Relaxed structures from a DFT study of HfB2 (P6/mmm)

They can include metastable forms and reference structures, such as a clean host or a free molecule. Learned potentials proposed many of the starting structures, and made any amorphous part.

A crystal (2 B and 1 Hf atoms), relaxed in rev-vdW-DF2:
3
Lattice="3.1362 0 0 -1.5681 2.7161 0 0 0 3.4797" pbc="T T T"
Hf 0 0 0
B 1.568 0.905 1.74
B 0 1.811 1.74
